Relaxed crystal structures

KZn2ScSe4 (P-3m1), relaxed in HSE06:
{"group": "P-3m1", "cell": {"a": 4.007, "c": 14.299}, "sites": [["Sc", "1a", 0, 0, 0], ["K", "1b", 0, 0, 0.5], ["Zn", "2d", "1/3", "2/3", 0.2717], ["Se", "2d", "1/3", "2/3", 0.1002], ["Se", "2d", "2/3", "1/3", 0.3357]]}

KBiZn2Se4 (P-3m1), relaxed in HSE06:
{"group": "P-3m1", "cell": {"a": 4.137, "c": 14.559}, "sites": [["Bi", "1a", 0, 0, 0], ["K", "1b", 0, 0, 0.5], ["Zn", "2d", "1/3", "2/3", 0.2822], ["Se", "2d", "1/3", "2/3", 0.1134], ["Se", "2d", "2/3", "1/3", 0.3406]]}

KZn2RhSe4 (P-3m1), relaxed in HSE06:
{"group": "P-3m1", "cell": {"a": 3.908, "c": 13.864}, "sites": [["Rh", "1a", 0, 0, 0], ["K", "1b", 0, 0, 0.5], ["Zn", "2d", "1/3", "2/3", 0.2592], ["Se", "2d", "1/3", "2/3", 0.0825], ["Se", "2d", "2/3", "1/3", 0.329]]}

KRhSe2 (R-3m), relaxed in HSE06:
{"group": "R-3m", "cell": {"a": 3.833, "c": 21.455}, "sites": [["K", "3a", 0, 0, 0], ["Rh", "3b", 0, 0, 0.5], ["Se", "6c", 0, 0, 0.2228]]}

TlZn2RhSe4 (P-3m1), relaxed in HSE06:
{"group": "P-3m1", "cell": {"a": 3.897, "c": 14.053}, "sites": [["Rh", "1a", 0, 0, 0], ["Tl", "1b", 0, 0, 0.5], ["Zn", "2d", "1/3", "2/3", 0.2563], ["Se", "2d", "1/3", "2/3", 0.0818], ["Se", "2d", "2/3", "1/3", 0.3259]]}

TlZn2IrSe4 (P-3m1), relaxed in HSE06:
{"group": "P-3m1", "cell": {"a": 3.901, "c": 14.032}, "sites": [["Ir", "1a", 0, 0, 0], ["Tl", "1b", 0, 0, 0.5], ["Zn", "2d", "1/3", "2/3", 0.2564], ["Se", "2d", "1/3", "2/3", 0.0813], ["Se", "2d", "2/3", "1/3", 0.3257]]}

RbZn3RhSe5 (R3m), relaxed in HSE06:
{"group": "R3m", "cell": {"a": 3.944, "c": 52.293}, "sites": [["Rh", "3a", 0, 0, 0], ["Rb", "3a", 0, 0, 0.8652], ["Zn", "3a", 0, 0, 0.7353], ["Zn", "3a", 0, 0, 0.4655], ["Zn", "3a", 0, 0, 0.2649], ["Se", "3a", 0, 0, 0.6882], ["Se", "3a", 0, 0, 0.4186], ["Se", "3a", 0, 0, 0.1503], ["Se", "3a", 0, 0, 0.5802], ["Se", "3a", 0, 0, 0.3118]]}

TlZn2RhSe4 (P3m1), relaxed in HSE06:
{"group": "P3m1", "cell": {"a": 3.902, "c": 13.989}, "sites": [["Rh", "1a", 0, 0, 0], ["Tl", "1a", 0, 0, 0.7422], ["Zn", "1b", "1/3", "2/3", 0.2571], ["Zn", "1c", "2/3", "1/3", 0.497], ["Se", "1b", "1/3", "2/3", 0.081], ["Se", "1c", "2/3", "1/3", 0.3208], ["Se", "1b", "1/3", "2/3", 0.5666], ["Se", "1c", "2/3", "1/3", 0.9155]]}

KZnRhSe3 (R3m), relaxed in HSE06:
{"group": "R3m", "cell": {"a": 3.88, "c": 31.508}, "sites": [["Rh", "3a", 0, 0, 0], ["K", "3a", 0, 0, 0.2209], ["Zn", "3a", 0, 0, 0.4475], ["Se", "3a", 0, 0, 0.3696], ["Se", "3a", 0, 0, 0.8119], ["Se", "3a", 0, 0, 0.6287]]}

TlZn2RhSe4 (R-3m), relaxed in r2SCAN:
{"group": "R-3m", "cell": {"a": 3.886, "c": 42.118}, "sites": [["Rh", "3a", 0, 0, 0], ["Tl", "3b", 0, 0, 0.5], ["Zn", "6c", 0, 0, 0.2476], ["Se", "6c", 0, 0, 0.3054], ["Se", "6c", 0, 0, 0.1087]]}

TlZn3RhSe5 (P3m1), relaxed in HSE06:
{"group": "P3m1", "cell": {"a": 3.92, "c": 17.351}, "sites": [["Rh", "1a", 0, 0, 0], ["Tl", "1b", "1/3", "2/3", 0.5966], ["Zn", "1b", "1/3", "2/3", 0.2079], ["Zn", "1a", 0, 0, 0.4005], ["Zn", "1c", "2/3", "1/3", 0.7925], ["Se", "1b", "1/3", "2/3", 0.0657], ["Se", "1a", 0, 0, 0.2588], ["Se", "1c", "2/3", "1/3", 0.4561], ["Se", "1a", 0, 0, 0.7372], ["Se", "1c", "2/3", "1/3", 0.9343]]}

TlZnRhSe3 (R3m), relaxed in r2SCAN:
{"group": "R3m", "cell": {"a": 3.875, "c": 31.759}, "sites": [["Rh", "3a", 0, 0, 0], ["Tl", "3a", 0, 0, 0.2206], ["Zn", "3a", 0, 0, 0.4467], ["Se", "3a", 0, 0, 0.3703], ["Se", "3a", 0, 0, 0.8109], ["Se", "3a", 0, 0, 0.6285]]}

TlZnScSe3 (R3m), relaxed in r2SCAN:
{"group": "R3m", "cell": {"a": 3.973, "c": 33.177}, "sites": [["Sc", "3a", 0, 0, 0], ["Tl", "3a", 0, 0, 0.2181], ["Zn", "3a", 0, 0, 0.4507], ["Se", "3a", 0, 0, 0.3768], ["Se", "3a", 0, 0, 0.811], ["Se", "3a", 0, 0, 0.6213]]}

TlZnRhSe3 (R3m), relaxed in r2SCAN:
{"group": "R3m", "cell": {"a": 3.857, "c": 32.139}, "sites": [["Rh", "3a", 0, 0, 0], ["Tl", "3a", 0, 0, 0.8867], ["Zn", "3a", 0, 0, 0.446], ["Se", "3a", 0, 0, 0.37], ["Se", "3a", 0, 0, 0.1429], ["Se", "3a", 0, 0, 0.6286]]}

TlZnScSe3 (R3m), relaxed in HSE06:
{"group": "R3m", "cell": {"a": 3.986, "c": 33.255}, "sites": [["Sc", "3a", 0, 0, 0], ["Tl", "3a", 0, 0, 0.2184], ["Zn", "3a", 0, 0, 0.4507], ["Se", "3a", 0, 0, 0.3764], ["Se", "3a", 0, 0, 0.8113], ["Se", "3a", 0, 0, 0.6217]]}

TlZnScSe3 (Cmcm), relaxed in HSE06:
{"group": "Cmcm", "cell": {"a": 3.968, "b": 14.821, "c": 10.482}, "sites": [["Tl", "4c", 0, 0.7515, 0.25], ["Sc", "4a", 0, 0, 0], ["Zn", "4c", 0, 0.464, 0.25], ["Se", "8f", 0, 0.3789, 0.0523], ["Se", "4c", 0, 0.0653, 0.25]]}

TlZnScSe3 (P63mc), relaxed in HSE06:
{"group": "P6_3mc", "cell": {"a": 3.989, "c": 22.157}, "sites": [["Sc", "2a", 0, 0, 0], ["Tl", "2b", "1/3", "2/3", 0.8276], ["Zn", "2b", "1/3", "2/3", 0.1761], ["Se", "2b", "1/3", "2/3", 0.0646], ["Se", "2a", 0, 0, 0.2173], ["Se", "2b", "1/3", "2/3", 0.4327]]}
